Relaxed structures from a DFT study of C on O's site in a stack of amorphous Al2O3 between Mo(110) electrodes with 6.2 more O per nm²

They can include metastable forms and reference structures, such as a clean host or a free molecule. Learned potentials proposed many of the starting structures, and made any amorphous part.

A periodic cell (Al66CMo80O112), relaxed in r2SCAN:
259
Lattice="10.3305 0 0 -0.961 10.8722 0 -0.2995 -0.2662 28.168" pbc="T T T"
Mo 9.42 2.888 0.009
Mo 6.55 3.77 0.027
Mo 8.837 5.754 0.013
Mo 3.459 9.841 0.05
Mo 6.92 1.047 0.107
Mo 4.293 1.608 0.089
Mo 1.102 5.209 0.091
Mo 0.874 10.537 0.096
Mo 3.602 7.167 0.181
Mo -0.418 9.472 2.124
Mo 7.309 10.083 2.112
Mo 2.973 0.629 2.194
Mo 0.332 1.311 2.237
Mo 7.987 1.931 2.204
Mo 5.342 2.638 2.244
Mo 2.72 3.357 2.151
Mo 0.052 3.992 2.232
Mo 7.735 4.701 2.169
Mo 5.102 5.37 2.243
Mo 2.474 6.059 2.217
Mo -0.183 6.793 2.216
Mo 7.49 7.436 2.155
Mo 4.882 8.086 2.188
Mo 4.655 10.748 2.244
Mo 2.192 8.789 2.276
Mo 9.45 0.266 4.403
Mo 6.842 0.933 4.438
Mo 1.523 2.302 4.434
Mo 9.214 3.001 4.43
Mo 6.567 3.656 4.432
Mo 1.282 5.035 4.446
Mo 8.954 5.722 4.423
Mo 6.323 6.396 4.391
Mo 1.042 7.752 4.412
Mo 8.699 8.45 4.418
Mo 3.45 9.791 4.443
Mo 0.785 10.459 4.441
Mo 4.153 1.643 4.457
Mo 3.911 4.37 4.454
Mo 3.683 7.084 4.468
Mo 6.084 9.107 4.452
Mo 5.377 2.603 6.644
Mo 0.052 3.959 6.644
Mo 7.689 4.613 6.568
Mo -0.174 6.701 6.605
Mo -0.371 9.422 6.604
Mo 2.972 0.6 6.699
Mo 0.319 1.268 6.657
Mo 8 1.907 6.675
Mo 2.679 3.35 6.707
Mo 5.092 5.342 6.659
Mo 2.452 6.034 6.73
Mo 7.534 7.395 6.655
Mo 4.928 8.055 6.701
Mo 2.288 8.776 6.672
Mo 7.315 10.106 6.727
Mo 4.678 10.77 6.765
Mo 8.854 5.466 8.637
Mo 9.463 0.051 8.837
Mo 4.152 1.621 8.841
Mo 9.202 2.976 8.778
Mo 4.069 4.191 8.827
Mo 1.223 7.937 8.839
Mo 8.876 8.27 8.803
Mo 1.467 2.293 8.89
Mo 6.649 3.519 8.907
Mo 6.327 6.21 8.863
Mo 0.806 10.501 8.854
Mo 6.767 0.948 9.041
Mo 1.254 5.264 9.011
Mo 3.792 7.122 9.007
Mo 6.132 8.917 9.002
Mo 3.606 9.701 8.954
C -0.242 6.662 9.656
O 2.577 1.08 10.192
O 2.335 3.901 10.169
O 4.684 5.699 10.215
O 2.194 6.734 10.194
O 7.315 7.654 10.161
O 4.983 0.383 10.27
O 6.944 10.495 10.262
O 0.021 2.467 10.388
O 4.589 8.535 10.538
O 6.573 4.289 10.951
Al 3.694 0.471 11.607
Al 0.112 6.827 11.557
O 7.215 1.578 11.722
Al 2.705 3.373 11.792
Al 5.295 5.212 11.842
Al 7.514 7.404 11.898
Al 8.118 0.118 12.014
O 3.967 2.177 12.126
Al -0.099 2.323 12.108
Al 7.306 3.212 12.121
O 0.438 8.431 12.185
O 9.858 0.598 12.307
O 8.847 6.356 12.256
O 5.867 6.849 12.36
Al 4.588 8.222 12.411
O 7.96 9.062 12.393
O 1.307 10.652 12.495
O 8.992 3.52 12.575
O 3.632 4.723 12.586
Al -0.384 10.011 12.591
O 3.685 10.01 12.637
O 0.84 5.652 12.687
O 3.028 7.442 12.759
O 1.407 2.883 12.911
Al 2.03 8.996 12.896
O 6.019 3.929 13.325
Al 9.533 5.026 13.418
Al 2.461 5.887 13.375
Al 4.656 2.72 13.657
O 6.576 10.652 13.736
Al 4.772 10.529 14.125
O 5.05 8.659 14.167
Al 7.754 9.413 14.152
O 5.569 1.432 14.318
O -0.833 9.741 14.361
O 8.119 5.419 14.473
O 1.722 8.74 14.591
Al 1.731 3.316 14.761
O 0.064 4.186 14.827
O 3.367 2.581 14.874
Al 6.733 4.395 14.947
O 2.24 5.184 15
O 7.401 7.996 15.074
O 7.97 3.108 15.438
O -0.205 7.024 15.434
Al 0.156 8.795 15.52
Al 8.39 6.656 15.637
O 3.687 10.551 15.61
O 5.86 5.911 15.677
Al 5.604 7.768 15.655
Al 2.832 9.095 15.919
Al 4.671 1.56 15.981
O 5.545 3.44 16.12
Al 0.79 5.649 16.107
O 0.949 2.391 16.214
Al 9.588 3.241 16.257
O 3.891 7.77 16.362
Al 7.103 2.689 16.93
O 1.366 9.346 16.854
O 6.325 9.166 17.015
O 9.198 9.176 17.028
O 6.158 1.187 17.097
O -0.454 4.783 17.166
Al 5.563 5.011 17.254
O 1.701 6.459 17.44
O 8.084 6.715 17.354
O 3.465 1.437 17.473
O 8.762 2.181 17.592
Al 1.727 1.768 17.66
Al 7.762 8.408 17.717
O 7.116 4.292 17.814
Al 3.556 6.744 17.776
O 3.845 4.868 17.918
Al 5.676 10.553 17.897
Al 0.191 9.629 18.049
O 5.413 6.686 18.134
Al 8.671 5.296 18.51
O 1.152 0.386 18.632
O 4.167 9.953 18.573
Al 4.146 0.533 18.845
O 1.662 3.03 18.927
Al 1.122 6.871 19.08
O 7.555 0.352 19.293
Al 8.471 1.973 19.323
Al 2.954 4.202 19.253
O 2.944 7.617 19.275
O -0.535 6.431 19.497
O 7.555 8.248 19.512
O 0.319 8.623 19.467
Al 6.259 6.898 19.65
O 9.252 3.829 19.712
O 7.451 5.692 19.929
O 2.178 10.383 19.905
O 5.104 1.371 19.982
O 2.028 5.518 20.039
Al 3.381 9.126 20.149
Al 0.427 3.076 20.192
O 9.951 1.455 20.325
O 7.149 2.765 20.277
Al 9.161 7.923 20.404
Al 1.496 -0.161 20.464
O 3.79 3.533 20.652
Al 6.476 0.404 20.791
O 4.905 6.647 20.76
Al 7.73 4.317 20.94
Al 5.446 2.816 21.043
Al 3.14 6.566 20.984
O 4.76 9.648 21.145
O -0.872 9.813 21.285
O 2.591 8.114 21.683
Al 9.496 0.487 21.834
O 1.955 0.794 21.832
O 1.097 3.545 21.796
O 6.099 4.391 21.871
O 6.914 10.573 21.929
O 6.037 1.534 22.205
Al 2.882 3.795 22.216
O 9.07 7.534 22.19
O 8.864 4.706 22.284
O 3.432 5.488 22.424
Al 5.308 5.915 22.422
O 8.915 2.106 22.457
Al 5.875 9.19 22.452
O 6.274 7.481 22.66
Al -0.369 3.461 22.826
Al -1 9.144 23.142
Al 2.986 0.867 23.201
Al 7.378 1.914 23.229
O 3.661 2.556 23.203
Al 8.921 6.134 23.283
Al 2.203 8.531 23.347
O -0.145 0.109 23.485
O 2.835 10.164 23.657
O 0.506 8.558 23.88
O 5.341 9.201 24.157
O 7.118 3.284 24.304
O 0.036 5.764 24.272
O 5.154 5.897 24.315
O 7.917 8.965 24.329
O 0.14 3.005 24.404
O 7.607 6.12 24.433
Al 6.593 7.665 24.545
O 7.37 0.819 24.605
O 2.512 7.282 24.595
Al 0.473 1.244 24.738
O 2.202 1.29 24.751
O 2.565 4.296 24.843
Al 4.133 10.253 24.942
Al 6.457 4.779 25.039
Al 3.493 5.837 25.026
Al 3.542 2.644 25.145
Al 0.697 7.236 25.201
Al 7.526 10.484 25.234
O 4.841 1.116 25.289
Al 0.828 4.426 25.345
Al 6.298 2.129 25.48
O 5.116 3.552 25.683
O 9.898 0.412 25.986
O 1.2 5.934 26.442
O 6.588 7.69 26.441
O -0.361 8.04 26.457
O 4.143 9.421 26.485
O 4.067 5.84 26.742
O 0.376 3.433 26.839
O 7.037 4.935 26.794
O 7.303 2.259 26.938
O 2.995 2.593 26.943
O 6.774 10.358 26.899
Mo 8.393 7.863 27.872
Mo 5.888 6.302 27.952
Mo 5.69 8.873 27.968
Mo 9.401 0.196 28.062
Mo 3.846 4.177 28.126
Mo 1.353 2.111 28.159
Mo 0.707 7.466 28.155

A periodic cell (Al66CMo80O112), relaxed in r2SCAN:
259
Lattice="10.3305 0 0 -0.961 10.8722 0 -0.2995 -0.2662 28.168" pbc="T T T"
Mo 1.633 2.439 0.018
Mo 9.394 2.959 0.028
Mo 6.52 3.813 0.017
Mo 8.815 5.814 0.037
Mo 0.992 7.794 0.001
Mo 6.908 1.109 0.12
Mo 4.275 1.671 0.121
Mo 1.083 5.265 0.112
Mo 3.447 9.922 0.068
Mo 0.846 10.603 0.105
Mo 3.597 7.237 0.191
Mo -0.43 9.554 2.137
Mo 7.292 10.164 2.138
Mo 2.965 0.705 2.221
Mo 7.967 2.012 2.225
Mo 2.699 3.432 2.186
Mo 7.713 4.781 2.196
Mo 2.448 6.134 2.231
Mo -0.204 6.873 2.236
Mo 7.475 7.511 2.18
Mo 4.861 8.161 2.205
Mo 0.315 1.39 2.257
Mo 5.34 2.712 2.26
Mo 0.025 4.074 2.256
Mo 5.09 5.436 2.257
Mo 2.179 8.868 2.283
Mo 4.648 10.814 2.258
Mo 9.426 0.357 4.423
Mo 1.509 2.398 4.446
Mo 3.909 4.43 4.45
Mo 6.311 6.478 4.421
Mo 1.016 7.848 4.428
Mo 8.687 8.536 4.446
Mo 6.827 1.032 4.473
Mo 4.166 1.707 4.467
Mo 9.184 3.103 4.458
Mo 6.562 3.739 4.479
Mo 1.249 5.144 4.459
Mo 8.939 5.805 4.477
Mo 3.658 7.156 4.473
Mo 6.07 9.196 4.474
Mo 3.445 9.868 4.471
Mo 0.776 10.549 4.458
Mo 5.078 5.412 6.642
Mo -0.431 9.565 6.629
Mo 2.981 0.671 6.715
Mo 0.303 1.395 6.656
Mo 8 2.02 6.722
Mo 5.388 2.676 6.686
Mo 2.702 3.4 6.651
Mo 0.039 4.095 6.687
Mo 7.704 4.786 6.696
Mo 2.451 6.112 6.669
Mo -0.207 6.856 6.723
Mo 7.517 7.516 6.652
Mo 4.878 8.117 6.71
Mo 2.232 8.82 6.719
Mo 7.256 10.22 6.741
Mo 4.681 10.8 6.799
Mo 6.066 6.229 8.817
Mo 0.988 7.964 8.817
Mo 9.682 0.496 8.88
Mo 4.216 1.615 8.858
Mo 1.575 2.363 8.904
Mo 9.219 3.262 8.863
Mo 6.616 3.581 8.924
Mo 3.953 4.243 8.869
Mo 1.3 5.092 8.869
Mo 8.797 6.07 8.878
Mo 6.05 8.805 8.945
Mo 8.751 8.805 8.921
Mo 0.917 10.526 8.871
Mo 3.548 9.694 8.982
Mo 6.88 1.091 9.145
Mo 3.557 7.094 9.069
C -0.414 4.91 9.938
O 7.478 7.397 10.051
O 7.159 10.312 10.138
O 2.633 1.12 10.209
O 2.337 3.838 10.25
O 1.751 6.681 10.242
O 5.022 0.353 10.276
O -0.033 2.119 10.284
O 4.569 5.691 10.281
O 4.554 8.502 10.547
O 6.518 4.204 10.953
Al 0.223 6.573 11.366
O 7.297 1.467 11.473
Al 3.711 0.383 11.609
Al 2.731 3.253 11.838
Al 7.579 7.257 11.837
Al 8.167 -0.028 11.892
Al 5.282 5.144 11.856
Al -0.088 2.177 12.058
Al 7.311 3.091 12.057
O 0.442 8.235 12.105
O 4 2.072 12.17
O 8.92 6.239 12.192
O 9.874 0.453 12.27
O 5.911 6.784 12.315
O 7.987 8.927 12.316
Al 4.608 8.15 12.404
O 1.298 10.494 12.393
O 8.995 3.365 12.549
Al -0.387 9.82 12.496
O 3.663 4.602 12.649
O 3.684 9.926 12.632
O 0.88 5.51 12.682
O 3.063 7.322 12.729
Al 2.011 8.846 12.828
O 1.399 2.741 12.893
O 6.066 3.823 13.308
Al 9.56 4.916 13.364
Al 2.469 5.787 13.39
O 6.567 10.55 13.592
Al 4.677 2.664 13.687
Al 7.752 9.319 14.072
Al 4.772 10.453 14.089
O 5.062 8.584 14.158
O 5.605 1.358 14.309
O -0.833 9.618 14.288
O 8.142 5.351 14.424
O 1.726 8.648 14.543
Al 1.722 3.219 14.76
O 0.064 4.088 14.805
O 3.366 2.485 14.877
Al 6.764 4.325 14.921
O 2.243 5.092 15.017
O 7.407 7.939 15.055
O 7.979 3.042 15.433
O -0.193 6.952 15.427
Al 0.157 8.724 15.483
O 5.881 5.848 15.65
Al 8.4 6.589 15.598
O 3.69 10.48 15.582
Al 5.616 7.707 15.652
Al 2.83 9.023 15.871
Al 4.676 1.471 15.973
O 5.55 3.38 16.088
Al 0.798 5.584 16.104
O 0.951 2.317 16.218
Al 9.595 3.174 16.249
O 3.894 7.71 16.344
O 1.369 9.296 16.81
Al 7.104 2.631 16.921
O 6.334 9.116 17.006
O 9.213 9.128 16.998
O 6.161 1.126 17.091
O -0.447 4.719 17.154
Al 5.566 4.956 17.227
O 8.093 6.658 17.322
O 1.707 6.409 17.435
O 3.474 1.377 17.468
O 8.762 2.131 17.592
Al 1.738 1.717 17.663
Al 7.783 8.355 17.683
O 7.112 4.236 17.8
Al 3.559 6.7 17.769
O 3.853 4.82 17.907
Al 5.694 10.501 17.905
Al 0.208 9.581 18.027
O 5.419 6.639 18.108
Al 8.673 5.249 18.491
O 1.148 0.338 18.622
O 4.185 9.914 18.59
Al 4.162 0.494 18.847
O 1.674 2.987 18.927
Al 1.12 6.83 19.069
Al 2.962 4.166 19.247
O 7.56 0.326 19.299
Al 8.478 1.945 19.325
O 2.951 7.584 19.269
O 0.32 8.566 19.441
O -0.534 6.379 19.489
O 7.569 8.207 19.482
Al 6.263 6.863 19.625
O 9.256 3.793 19.707
O 7.45 5.652 19.905
O 2.173 10.351 19.894
O 5.107 1.353 19.979
O 2.038 5.484 20.03
Al 0.437 3.057 20.193
Al 3.383 9.099 20.154
O 9.969 1.432 20.329
O 7.157 2.738 20.285
Al 9.168 7.884 20.385
Al 1.497 -0.147 20.46
O 3.796 3.512 20.652
Al 6.478 0.393 20.795
O 4.919 6.637 20.752
Al 7.737 4.297 20.939
Al 5.451 2.801 21.04
Al 3.148 6.547 20.97
O 4.752 9.644 21.16
O -0.854 9.809 21.282
O 2.598 8.095 21.679
Al 9.497 0.482 21.84
O 1.987 0.802 21.824
O 1.099 3.538 21.797
O 6.104 4.382 21.866
O 6.919 10.563 21.931
O 6.035 1.526 22.211
Al 2.887 3.788 22.21
O 9.062 7.528 22.181
O 8.867 4.705 22.285
O 3.436 5.479 22.413
Al 5.308 5.908 22.426
O 8.914 2.108 22.456
Al 5.869 9.192 22.463
O 6.256 7.483 22.68
Al -0.364 3.459 22.831
Al -0.998 9.145 23.13
Al 2.995 0.876 23.213
Al 7.374 1.931 23.231
O 3.661 2.572 23.224
Al 8.915 6.135 23.287
Al 2.204 8.529 23.341
O -0.13 0.117 23.483
O 2.832 10.162 23.665
O 0.504 8.557 23.871
O 5.349 9.223 24.174
O 7.101 3.303 24.304
O 0.027 5.777 24.284
O 5.143 5.883 24.321
O 7.922 8.98 24.329
O 0.143 3.014 24.415
O 7.602 6.134 24.442
O 7.388 0.846 24.613
O 2.509 7.291 24.599
Al 6.599 7.686 24.557
Al 0.477 1.25 24.746
O 2.206 1.298 24.764
O 2.563 4.314 24.87
Al 3.489 5.853 25.047
Al 4.124 10.261 24.953
Al 6.452 4.796 25.057
Al 3.538 2.661 25.166
Al 0.688 7.256 25.208
Al 7.527 10.497 25.244
O 4.846 1.131 25.28
Al 0.822 4.447 25.359
Al 6.301 2.14 25.486
O 5.125 3.563 25.73
O 9.905 0.419 25.998
O 1.19 5.968 26.456
O 6.582 7.736 26.451
O -0.367 8.078 26.463
O 4.131 9.439 26.502
O 7.027 4.988 26.812
O 4.061 5.885 26.761
O 7.301 2.307 26.944
O 0.349 3.482 26.859
O 6.762 10.406 26.91
O 2.978 2.635 26.963
Mo 8.381 7.924 27.886
Mo 5.88 6.362 27.969
Mo 5.68 8.928 27.981
Mo 9.378 0.259 28.078
Mo 3.811 4.242 28.164

A periodic cell (Al66CMo80O112), relaxed in r2SCAN:
259
Lattice="10.3305 0 0 -0.961 10.8722 0 -0.2995 -0.2662 28.168" pbc="T T T"
Mo 1.639 2.399 0.017
Mo 9.404 2.92 0.036
Mo 6.536 3.786 0.043
Mo 8.822 5.771 0.042
Mo 0.995 7.751 0.009
Mo 6.913 1.062 0.126
Mo 4.281 1.622 0.116
Mo 1.085 5.226 0.111
Mo 3.443 9.864 0.078
Mo 0.855 10.556 0.117
Mo 3.604 7.185 0.199
Mo 7.296 10.105 2.133
Mo 2.967 0.652 2.228
Mo 7.974 1.956 2.23
Mo 2.711 3.374 2.175
Mo 7.728 4.725 2.202
Mo 2.462 6.083 2.237
Mo -0.189 6.816 2.244
Mo 7.483 7.458 2.189
Mo 4.873 8.103 2.215
Mo -0.424 9.499 2.156
Mo 0.318 1.33 2.261
Mo 5.34 2.666 2.271
Mo 0.037 4.015 2.268
Mo 5.1 5.388 2.271
Mo 2.192 8.813 2.295
Mo 4.655 10.767 2.273
Mo 9.427 0.306 4.441
Mo 6.315 6.421 4.439
Mo 1.025 7.769 4.449
Mo 8.685 8.477 4.441
Mo 6.833 0.956 4.467
Mo 4.154 1.649 4.482
Mo 1.515 2.322 4.474
Mo 9.2 3.038 4.467
Mo 6.561 3.671 4.474
Mo 3.905 4.386 4.482
Mo 1.281 5.058 4.462
Mo 8.936 5.75 4.473
Mo 3.685 7.103 4.498
Mo 6.084 9.13 4.495
Mo 3.442 9.807 4.486
Mo 0.778 10.479 4.464
Mo 7.754 4.721 6.632
Mo -0.152 6.779 6.638
Mo -0.41 9.486 6.625
Mo 2.966 0.604 6.735
Mo 0.303 1.294 6.68
Mo 5.358 2.629 6.661
Mo 2.703 3.344 6.701
Mo 0.06 3.988 6.701
Mo 5.103 5.356 6.716
Mo 2.472 6.01 6.731
Mo 7.526 7.439 6.729
Mo 2.255 8.766 6.712
Mo 7.998 1.945 6.754
Mo 4.892 8.046 6.755
Mo 7.279 10.142 6.782
Mo 4.66 10.766 6.778
Mo 4.143 1.587 8.834
Mo 9.166 3.062 8.835
Mo 6.517 3.527 8.841
Mo 9.024 5.629 8.838
Mo 1.02 7.826 8.792
Mo 9.512 0.189 8.923
Mo 1.509 2.329 8.908
Mo 1.309 5.091 8.877
Mo 8.823 8.355 8.874
Mo 0.817 10.437 8.874
Mo 4.08 4.273 9.002
Mo 6.388 6.185 8.953
Mo 6.1 8.934 9.039
Mo 3.538 9.69 8.962
Mo 6.806 0.883 9.149
Mo 3.679 7.146 9.062
C 7.808 4.595 10.084
O 2.563 1.053 10.165
O 7.275 7.696 10.186
O 4.957 0.362 10.279
O -0.076 2.117 10.307
O 2.291 3.821 10.262
O 4.651 5.85 10.271
O 1.812 6.621 10.259
O 6.973 10.396 10.308
O 4.545 8.53 10.537
O 5.518 3.649 10.771
O 7.26 1.626 11.416
Al 0.277 6.714 11.394
Al 3.639 0.407 11.613
Al 7.299 3.352 11.642
Al 5.19 5.119 11.843
Al 2.667 3.292 11.872
Al 7.577 7.284 11.892
Al 8.082 0.19 11.979
Al -0.144 2.226 12.086
O 8.971 6.267 12.076
O 3.874 2.062 12.196
O 0.465 8.301 12.152
O 9.817 0.509 12.323
O 5.899 6.762 12.349
Al 4.611 8.15 12.41
O 8.077 8.915 12.412
O 1.242 10.544 12.419
O 8.959 3.436 12.499
Al -0.447 9.852 12.543
O 0.881 5.549 12.647
O 3.647 9.966 12.63
O 3.593 4.646 12.65
O 3.046 7.372 12.741
O 1.342 2.784 12.921
Al 2.015 8.924 12.868
O 6.078 3.954 13.171
Al 9.558 4.944 13.315
Al 2.448 5.843 13.401
Al 4.704 2.714 13.604
O 6.544 10.601 13.616
O 5.059 8.631 14.143
Al 7.757 9.385 14.104
Al 4.742 10.501 14.08
O 5.602 1.413 14.274
O 8.149 5.448 14.351
O -0.831 9.71 14.355
O 1.727 8.699 14.575
O 3.39 2.567 14.845
Al 1.726 3.271 14.761
O 0.061 4.153 14.795
Al 6.779 4.386 14.82
O 2.233 5.155 15.025
O 7.405 8 15.076
O 7.99 3.135 15.408
O -0.201 7.01 15.434
Al 0.157 8.775 15.508
O 5.902 5.903 15.622
Al 8.391 6.634 15.588
Al 5.617 7.756 15.639
O 3.68 10.541 15.572
Al 4.673 1.556 15.934
Al 2.832 9.082 15.898
O 5.566 3.445 16.025
Al 0.789 5.638 16.101
O 0.958 2.372 16.215
Al 9.6 3.232 16.233
O 3.899 7.76 16.34
O 1.371 9.338 16.84
Al 7.105 2.699 16.882
O 6.33 9.169 16.997
O 9.207 9.159 17.027
O 6.162 1.192 17.06
O -0.446 4.77 17.151
Al 5.576 4.998 17.188
O 8.084 6.692 17.316
O 1.709 6.457 17.434
O 3.478 1.432 17.455
O 8.758 2.182 17.566
Al 1.741 1.758 17.662
Al 7.764 8.388 17.684
O 7.099 4.273 17.804
Al 3.564 6.734 17.755
O 3.86 4.856 17.889
Al 5.692 10.562 17.874
Al 0.194 9.633 18.034
O 5.422 6.677 18.096
Al 8.677 5.296 18.486
O 1.165 0.381 18.638
O 4.19 9.957 18.556
Al 4.169 0.54 18.827
O 1.674 3.029 18.92
Al 1.141 6.876 19.073
Al 2.969 4.201 19.234
O 7.558 0.359 19.279
Al 8.469 1.977 19.299
O 2.956 7.619 19.263
O -0.527 6.472 19.463
O 7.553 8.242 19.485
O 0.332 8.677 19.5
Al 6.263 6.886 19.618
O 9.268 3.851 19.696
O 7.467 5.694 19.911
O 2.217 10.39 19.898
O 5.126 1.384 19.962
O 2.043 5.518 20.028
Al 3.412 9.13 20.125
Al 0.43 3.069 20.177
O 9.929 1.468 20.316
O 7.17 2.773 20.278
Al 9.15 7.938 20.401
Al 0.561 10.618 20.458
O 3.807 3.536 20.639
O 4.918 6.65 20.747
Al 6.487 0.412 20.783
Al 7.754 4.326 20.93
Al 5.468 2.827 21.023
Al 3.152 6.567 20.978
O 4.769 9.656 21.144
O -0.899 9.802 21.295
O 2.597 8.11 21.683
Al 9.505 0.495 21.829
O 1.944 0.723 21.835
O 1.108 3.53 21.786
O 6.116 4.404 21.864
O 6.913 10.587 21.935
O 6.039 1.549 22.199
Al 2.894 3.79 22.197
O 9.062 7.53 22.193
O 8.882 4.71 22.285
O 3.442 5.484 22.416
Al 5.315 5.921 22.419
O 8.924 2.109 22.47
Al 5.871 9.205 22.462
O 6.26 7.494 22.674
Al -0.354 3.458 22.825
Al -1.011 9.146 23.147
Al 2.967 0.855 23.207
Al 7.38 1.922 23.229
O 3.636 2.55 23.208
Al 8.921 6.134 23.292
Al 2.2 8.526 23.348
O -0.154 0.111 23.498
O 2.828 10.159 23.676
O 0.5 8.556 23.884
O 5.341 9.216 24.174
O 7.114 3.292 24.311
O 0.029 5.774 24.296
O 5.15 5.901 24.325
O 7.913 8.97 24.345
O 0.146 3.014 24.412
O 7.602 6.126 24.441
O 7.37 0.833 24.613
O 2.507 7.282 24.608
Al 6.587 7.673 24.556
Al 0.464 1.248 24.749
O 2.194 1.286 24.765
O 2.563 4.304 24.872
Al 6.453 4.785 25.049
Al 3.494 5.84 25.043
Al 4.12 10.252 24.962
Al 3.533 2.644 25.156
Al 0.691 7.248 25.216
Al 7.519 10.493 25.245
O 4.839 1.117 25.31
Al 0.823 4.435 25.36
Al 6.296 2.135 25.485
O 5.112 3.554 25.692
O 9.887 0.427 26.007
O 1.191 5.95 26.471
O 6.581 7.703 26.461
O -0.362 8.06 26.48
O 4.128 9.421 26.51
O 7.026 4.952 26.811
O 4.065 5.848 26.764
O 0.363 3.449 26.858
O 6.761 10.373 26.917
O 7.289 2.274 26.956
O 2.986 2.602 26.964
Mo 8.382 7.887 27.895
Mo 5.882 6.316 27.975
Mo 5.68 8.886 27.988
Mo 9.388 0.213 28.086
Mo 3.834 4.188 28.155
